Relaxed crystal structures

Pt5Si2 (I4/mcm), relaxed in r2SCAN:
{"group": "I4/mcm", "cell": {"a": 5.494, "c": 13.664}, "sites": [["Pt", "4a", 0, 0, 0.25], ["Pt", "16l", 0.1852, 0.6852, 0.1058], ["Si", "4b", 0, 0.5, 0.25], ["Si", "4c", 0, 0, 0]]}

Pt5Si (I4/mcm), relaxed in r2SCAN:
{"group": "I4/mcm", "cell": {"a": 5.579, "c": 22.931}, "sites": [["Pt", "4a", 0, 0, 0.25], ["Pt", "4b", 0, 0.5, 0.25], ["Pt", "8f", 0, 0, 0.0772], ["Pt", "8h", 0.1686, 0.6686, 0], ["Pt", "16l", 0.2569, 0.7569, 0.1608], ["Si", "8g", 0, 0.5, 0.0932]]}

PdPt4Si (I4/mcm), relaxed in r2SCAN:
{"group": "I4/mcm", "cell": {"a": 5.583, "c": 22.78}, "sites": [["Pt", "4a", 0, 0, 0.25], ["Pt", "4b", 0, 0.5, 0.25], ["Pd", "8f", 0, 0, 0.0766], ["Pt", "8h", 0.1667, 0.6667, 0], ["Pt", "16l", 0.2552, 0.7552, 0.1603], ["Si", "8g", 0, 0.5, 0.0933]]}

Pt4Si (I4/mcm), relaxed in r2SCAN:
{"group": "I4/mcm", "cell": {"a": 5.561, "c": 19.718}, "sites": [["Pt", "4a", 0, 0, 0.25], ["Pt", "4b", 0, 0.5, 0.25], ["Pt", "8h", 0.1851, 0.6851, 0], ["Pt", "16l", 0.2406, 0.7406, 0.1442], ["Si", "8f", 0, 0, 0.0734]]}

Pt4AuSi (I4/mcm), relaxed in r2SCAN:
{"group": "I4/mcm", "cell": {"a": 5.729, "c": 22.396}, "sites": [["Pt", "4a", 0, 0, 0.25], ["Pt", "4b", 0, 0.5, 0.25], ["Au", "8f", 0, 0, 0.0757], ["Pt", "8h", 0.1624, 0.6624, 0], ["Pt", "16l", 0.2565, 0.7565, 0.1606], ["Si", "8g", 0, 0.5, 0.0965]]}

Pt8Si3 (I4/mcm), relaxed in r2SCAN:
{"group": "I4/mcm", "cell": {"a": 5.562, "c": 21.078}, "sites": [["Pt", "8h", 0.171, 0.671, 0], ["Pt", "8f", 0, 0, 0.0852], ["Pt", "16l", 0.2663, 0.7663, 0.1798], ["Si", "8g", 0, 0.5, 0.0992], ["Si", "4a", 0, 0, 0.25]]}

Pt5Si2 (I4/mmm), relaxed in r2SCAN:
{"group": "I4/mmm", "cell": {"a": 3.947, "c": 55.413}, "sites": [["Pt", "2a", 0, 0, 0], ["Pt", "2b", 0, 0, 0.5], ["Pt", "8g", 0, 0.5, 0.0374], ["Pt", "8g", 0, 0.5, 0.0898], ["Pt", "8g", 0, 0.5, 0.1426], ["Pt", "8g", 0, 0.5, 0.1962], ["Pt", "4d", 0, 0.5, 0.25], ["Si", "4e", 0, 0, 0.0626], ["Si", "4e", 0, 0, 0.3841], ["Si", "4e", 0, 0, 0.1695], ["Si", "4e", 0, 0, 0.2769]]}
